Relaxed surfaces of AsSc4Se3 (P-3m1)

Miller indices refer to the conventional cell with roughly a = 3.8 Å, c = 12.7 Å. A slab's termination, or an adsorbate's site, needn't be the most stable one. Unless it was free, the lattice is the bulk crystal's, which may come from another functional.

A (10-10) slab (4 As, 16 Sc and 12 Se atoms), relaxed in PBEsol:
32
Lattice="3.7785 0 0 0 12.7975 0 0 0 29.08" pbc="T T F"
Se 1.889 9.539 7.603
Sc 0 11.178 8.737
Sc 0 8.015 8.781
Se 1.889 6.246 9.442
As 1.889 0.043 9.498
Sc 0 1.355 10.787
Sc 0 5.035 10.854
Se 0 9.596 10.867
Se 1.889 3.198 11.685
Sc 1.889 7.834 11.751
Sc 1.889 11.326 11.877
Se 0 6.474 12.98
As 0 12.789 12.95
Sc 1.889 4.861 13.891
Sc 1.889 1.523 13.975
Se 1.889 9.57 14.021
Se 0 3.228 15.059
Sc 0 11.274 15.105
Sc 0 7.936 15.189
As 1.889 0.008 16.13
Se 1.889 6.324 16.1
Sc 0 1.472 17.203
Sc 0 4.964 17.329
Se 0 9.6 17.395
Se 1.889 3.202 18.213
Sc 1.889 7.762 18.226
Sc 1.889 11.443 18.293
Se 0 6.552 19.638
As 0 12.755 19.581
Sc 1.889 1.619 20.343
Sc 1.889 4.783 20.299
Se 0 3.258 21.477

A (10-11) slab (4 As, 16 Sc and 12 Se atoms), relaxed in PBEsol with the first 15 atoms held:
32
Lattice="3.7785 0 0 1.8893 13.2093 0 0 0 28.7447" pbc="T T F"
Se 3.779 0.949 11.784
As 3.779 10.777 12.045
Se 1.889 7.397 12.307
Sc 3.779 5.495 12.946
Sc 1.889 11.947 13.47
Se 1.889 3.767 13.63
Sc 3.779 8.797 13.791
Sc 3.779 2.039 14.314
Se 1.889 0.138 14.954
As 1.889 9.967 15.216
Se 3.779 6.586 15.477
Sc 1.889 4.685 16.117
Sc 3.779 11.137 16.641
Se 3.779 2.957 16.801
Sc 1.889 7.986 16.961
Sc 3.779 10.31 7.891
As 1.889 11.792 8.746
Se 3.779 8.055 9.143
Sc 1.889 6.257 10.009
Se 3.779 4.441 10.263
Sc 3.779 12.698 10.364
Sc 1.889 9.595 10.601
Sc 1.889 2.894 11.257
Sc 1.889 1.274 17.546
Se 1.889 12.584 18.01
As 3.779 9.1 18.499
Se 1.889 5.731 18.616
Sc 3.779 3.937 19.132
Sc 1.889 10.512 19.662
Se 1.889 2.301 20.176
Sc 3.779 0.403 20.408
Se 3.779 11.84 21.166

A (10-12) slab (4 As, 16 Sc and 12 Se atoms), relaxed in PBEsol:
32
Lattice="3.7785 0 0 0 14.3739 0 0 0 26.9361" pbc="T T F"
Sc 0 8.739 7.814
Se 0 6.303 8.615
Se 0 2.551 8.866
As 1.889 9.989 8.95
Sc 1.889 4.384 9.106
Sc 1.889 0.792 9.588
Se 0 13.281 9.574
Sc 1.889 7.506 10.36
Sc 0 10.737 10.679
Sc 0 3.063 11.634
Se 1.889 5.043 11.618
As 0 8.404 11.971
Se 1.889 1.248 12.112
Sc 0 13.733 12.196
Se 1.889 11.759 12.471
Sc 0 6.11 13.331
Sc 1.889 9.228 13.605
Se 0 3.579 14.465
Sc 1.889 1.605 14.74
Se 0 14.09 14.824
As 1.889 6.935 14.965
Se 0 10.295 15.318
Sc 1.889 12.276 15.303
Sc 1.889 4.602 16.258
Sc 0 7.832 16.576
Sc 0 0.173 17.348
Se 1.889 2.057 17.362
Sc 0 10.955 17.83
As 0 5.35 17.987
Se 1.889 12.788 18.07
Se 1.889 9.036 18.321
Sc 1.889 6.599 19.123

A (01-11) slab (4 As, 16 Sc and 12 Se atoms), relaxed in PBEsol with the first 15 atoms held:
32
Lattice="3.7785 0 0 -1.8893 13.2093 0 0 0 28.7438" pbc="T T F"
Sc 0 5.822 11.783
As 1.889 0.811 11.939
Sc 1.889 9.008 12.094
Sc 0 2.521 12.627
Se 1.889 4.461 13.257
Se 0 7.821 13.524
Se 1.889 11.18 13.791
Sc 0 13.12 14.42
Sc 1.889 6.633 14.953
As 0 1.621 15.109
Sc 0 9.819 15.264
Sc 1.889 3.332 15.797
Se 0 5.272 16.427
Se 1.889 8.631 16.694
Se 0 11.99 16.961
Se 1.889 9.628 7.598
Sc 0 11.505 8.295
As 0 0.098 8.646
Sc 0 8.414 9.108
Sc 1.889 1.792 9.586
Se 0 3.618 10.127
Se 1.889 6.927 10.242
Se 0 10.445 10.741
Sc 1.889 12.359 11.281
Sc 0 0.754 17.504
Sc 0 7.492 18.275
Sc 1.889 10.552 18.369
As 1.889 2.328 18.451
Sc 0 4.097 18.764
Se 1.889 5.912 19.622
Se 0 9.776 20.019
Sc 1.889 8.169 20.797
